Relaxed surfaces of SbCuLi4Ga2S8 (Pmn21)

Miller indices refer to the conventional cell with roughly a = 7.5 Å, b = 13.5 Å, c = 6.2 Å. A slab's termination, or an adsorbate's site, needn't be the most stable one. Unless it was free, the lattice is the bulk crystal's, which may come from another functional.

A (010) slab (2 Cu, 4 Ga, 8 Li, 16 S and 2 Sb atoms), relaxed in r2SCAN+rVV10 with the first 16 atoms held:
32
Lattice="6.2864 0 0 0 7.4832 0 0 0 25.6573" pbc="T T F"
S 5.524 0 10.497
Cu 3.156 3.742 10.523
S 5.421 3.742 10.501
Sb 3.168 0 10.561
S 2.407 1.931 11.708
Li 6.282 1.874 11.735
S 2.407 5.553 11.708
Li 6.282 5.61 11.735
Li 3.146 1.859 14.018
Li 3.146 5.624 14.018
S 5.568 1.873 14.066
S 5.568 5.61 14.066
S 2.279 0 15.223
Ga 6.276 0 15.216
S 2.279 3.742 15.215
Ga 6.273 3.742 15.217
S 5.64 1.826 7.061
S 5.64 5.657 7.061
Li 3.306 1.844 7.42
Li 3.306 5.639 7.42
Cu 6.215 0 8.31
Sb 6.278 3.742 8.28
S 2.229 0 8.394
S 2.367 3.742 8.377
S 5.407 0 17.312
Ga 3.089 3.742 17.349
S 5.409 3.742 17.315
Ga 3.086 0 17.353
Li 0.129 1.87 18.292
Li 0.129 5.613 18.292
S 2.486 1.873 18.541
S 2.486 5.611 18.541

A (120) slab (6 Cu, 12 Ga, 24 Li, 48 S and 6 Sb atoms), relaxed in r2SCAN+rVV10:
96
Lattice="6.2864 0 0 0 20.2629 0 0 0 28.4947" pbc="T T F"
S 2.279 11.568 6.945
S 2.238 1.601 7.096
S 5.62 14.002 7.395
Cu 0.196 11.95 7.604
Li 3.253 13.625 7.625
S 5.619 3.944 7.668
Ga 0.187 1.902 7.813
Li 3.226 3.635 7.761
S 2.459 7.943 8.179
S 2.489 18.337 8.312
Li 0.104 7.991 8.449
Li 0.182 18.264 8.422
S 5.502 10.177 8.478
S 5.376 0.176 8.608
Sb 3.112 10.142 8.621
Ga 3.011 0.136 8.723
S 2.382 14.54 9.619
Sb 0.018 14.569 9.584
S 2.259 4.43 9.767
Ga 6.25 4.478 9.829
Li 3.108 16.811 9.966
Li 3.089 6.653 10.098
S 5.534 16.75 10.083
S 5.521 6.594 10.197
Li 6.265 10.813 10.712
S 2.38 0.879 10.838
S 2.408 10.896 10.776
Li 6.235 0.709 10.88
Cu 3.146 13.045 11.172
S 5.421 13.03 11.158
S 5.409 2.95 11.267
Ga 3.109 2.984 11.315
S 2.254 17.285 12.176
Cu 6.274 17.3 12.184
S 2.261 7.157 12.273
Ga 6.265 7.186 12.297
Li 3.125 9.37 12.523
Li 3.078 19.514 12.538
S 5.557 9.344 12.588
S 5.504 19.433 12.566
S 2.393 13.601 13.278
Li 6.261 13.635 13.326
Li 6.267 3.513 13.432
S 2.406 3.581 13.415
Ga 3.117 5.723 13.803
S 5.409 5.724 13.803
Sb 3.133 15.808 13.784
S 5.493 15.841 13.762
S 2.266 9.939 14.692
Ga 6.261 9.94 14.692
S 2.35 20.086 14.733
Sb 6.277 20.119 14.711
S 5.55 12.082 15.08
Li 3.123 12.15 15.063
Li 3.118 2.028 15.169
S 5.536 2.063 15.217
S 2.414 6.319 15.907
S 2.36 16.493 15.928
Li 6.269 6.294 15.972
Li 6.221 16.413 15.957
Ga 3.121 8.478 16.198
S 5.405 8.507 16.222
Cu 3.131 18.626 16.311
S 5.397 18.641 16.319
S 2.265 12.714 17.228
Ga 6.252 12.679 17.18
Cu 0.002 2.619 17.323
S 2.278 2.634 17.336
Li 3.092 14.954 17.615
S 5.551 4.767 17.718
S 5.523 14.785 17.656
Li 3.122 4.85 17.783
S 2.378 9.069 18.297
Li 6.232 9.011 18.396
S 2.391 19.177 18.412
Li 6.251 19.115 18.529
Ga 3.107 11.186 18.665
S 5.403 11.233 18.727
Sb 3.161 1.094 18.911
S 5.526 1.123 18.876
Ga 6.154 15.528 19.772
Sb 6.255 5.521 19.873
S 2.233 15.488 19.886
S 2.359 5.486 20.017
Li 3.247 7.673 20.045
Li 3.325 17.663 20.073
S 5.632 17.59 20.182
S 5.602 7.721 20.316
Li 0.083 12.028 20.733
Ga 3.33 13.762 20.682
S 2.476 11.719 20.827
Li 0.11 2.039 20.87
Cu 3.339 3.714 20.891
S 2.477 1.661 21.1
S 5.381 14.062 21.399
S 5.422 4.096 21.549

A (110) slab (4 Cu, 8 Ga, 16 Li, 32 S and 4 Sb atoms), relaxed in r2SCAN+rVV10:
64
Lattice="6.2864 0 0 0 15.5754 0 0 0 25.3293" pbc="T T F"
S 2.487 0.622 7.005
S 2.321 4.464 7.024
S 2.487 8.523 7.09
S 2.243 12.269 7.146
Li 0.14 0.544 7.245
Li 0.189 8.408 7.245
Cu 0.244 4.497 7.752
Ga 0.194 12.264 7.89
Sb 3.123 2.564 8.14
S 5.516 2.562 8.052
S 5.373 10.391 8.094
Li 3.037 6.511 8.185
Ga 3.008 10.33 8.169
S 5.503 6.415 8.279
Li 3.069 14.241 8.274
S 5.53 14.201 8.445
S 2.405 2.527 10.421
Li 6.27 2.482 10.352
Li 6.225 10.207 10.403
S 2.378 10.37 10.419
S 2.363 6.306 10.5
Sb 0.009 6.36 10.517
S 2.262 14.109 10.544
Ga 6.265 14.143 10.659
Cu 3.138 4.41 11.503
S 5.408 4.41 11.521
Li 3.087 8.315 11.542
Ga 3.107 12.231 11.496
S 5.41 12.219 11.513
Li 3.114 0.527 11.56
S 5.547 0.481 11.641
S 5.514 8.288 11.662
S 2.37 4.296 13.667
S 2.404 12.102 13.688
S 2.266 0.364 13.817
Ga 6.25 0.353 13.833
Li 6.23 4.269 13.788
S 2.265 8.174 13.808
Cu 6.281 8.174 13.827
Li 6.257 12.056 13.769
Ga 3.122 14.016 14.67
Sb 3.152 6.224 14.812
S 5.506 6.278 14.829
S 5.405 14.049 14.785
S 5.522 2.213 14.911
Li 3.082 2.377 14.926
S 5.548 10.056 14.908
Li 3.127 10.102 14.977
S 2.387 13.958 16.885
Li 6.18 6.072 17.144
S 2.359 6.168 17.05
Li 6.212 13.918 17.055
S 2.23 2.192 17.235
Ga 6.151 2.254 17.16
Sb 6.266 10.02 17.19
S 2.373 10.022 17.278
Ga 3.338 0.32 17.44
Cu 3.388 8.086 17.577
Li 3.332 4.175 18.084
Li 3.283 12.04 18.084
S 5.387 0.314 18.183
S 5.63 4.06 18.239
S 5.464 8.119 18.305
S 5.63 11.961 18.325

A (130) slab (6 Cu, 12 Ga, 24 Li, 48 S and 6 Sb atoms), relaxed in r2SCAN+rVV10 with the first 48 atoms held:
96
Lattice="6.2864 0 0 0 26.2788 0 0 0 29.8359" pbc="T T F"
S 2.425 9.687 12.935
Ga 3.133 11.885 12.927
S 5.422 11.888 12.921
S 5.524 25.02 12.933
Sb 0.024 3.073 13.013
Li 3.139 5.284 12.984
S 5.55 5.318 13.037
Li 0.003 9.674 12.983
Li 3.146 18.386 13.018
S 2.407 22.742 12.964
Li 6.282 22.776 13.017
Sb 3.168 24.987 12.988
S 2.381 3.039 13.068
S 2.279 16.171 13.08
Ga 6.276 16.175 13.074
S 5.568 18.372 13.065
Cu 3.156 1.925 14.9
S 5.421 1.936 14.881
S 5.55 8.412 14.92
Li 3.139 8.475 14.926
Li 0.003 12.851 14.916
S 2.425 12.887 14.882
Ga 3.13 15.082 14.871
S 5.422 15.081 14.872
Cu 0.013 6.249 14.991
S 2.278 6.238 15.01
S 2.279 19.372 15.018
Ga 6.273 19.371 15.02
Li 3.146 21.602 14.974
S 5.568 21.565 15.008
S 2.407 26.04 14.971
Li 6.282 25.977 14.965
S 5.524 5.134 16.823
S 2.425 16.08 16.825
Ga 3.133 18.278 16.816
S 5.422 18.281 16.811
S 2.407 2.856 16.854
Li 6.282 2.89 16.907
Sb 3.168 5.101 16.878
Sb 0.024 9.465 16.903
Li 3.139 11.676 16.874
S 5.55 11.711 16.927
Li 0.003 16.067 16.873
Li 3.146 24.779 16.907
S 2.381 9.432 16.957
S 2.279 22.564 16.97
Ga 6.276 22.568 16.964
S 5.568 24.765 16.955
S 2.312 19.465 7.109
S 5.651 21.932 7.078
Li 3.298 21.588 7.37
Cu 0.236 19.973 7.701
S 5.537 18.438 8.935
S 2.519 16.18 8.989
Sb 3.143 18.427 9.049
S 2.394 22.864 9.135
Sb 0.018 22.975 9.097
S 5.66 25.235 9.055
Li 0.172 16.286 9.172
Li 3.324 24.993 9.345
S 5.656 2.086 10.96
S 2.315 12.914 11.013
Li 6.285 19.521 10.983
S 2.434 19.582 11.017
Cu 3.163 21.771 11.008
S 5.443 21.787 10.971
Li 3.094 15.174 11.069
S 5.552 15.182 11.131
S 2.242 26.096 11.121
Cu 6.23 26.162 11.069
Li 3.325 1.904 11.268
Ga 0.269 13.258 11.656
Cu 3.408 8.027 18.313
Li 0.148 19.364 18.617
Ga 3.094 21.401 18.749
S 5.412 21.463 18.746
S 2.501 19.204 18.816
S 5.556 1.629 18.917
Li 3.113 1.787 18.882
S 2.366 6.124 18.861
Li 6.19 6.104 18.925
S 5.492 8.441 18.859
S 2.294 25.76 18.933
Ga 6.28 25.756 18.901
Li 0.131 22.524 20.572
Ga 3.116 24.502 20.644
Li 3.354 4.887 20.711
S 5.427 24.637 20.705
Ga 6.172 2.8 20.845
S 2.491 22.332 20.755
S 5.653 4.899 20.884
S 2.249 2.741 20.994
Ga 3.347 1.197 22.094
Li 0.132 25.856 22.472
S 2.502 25.5 22.642
S 5.394 1.666 22.726
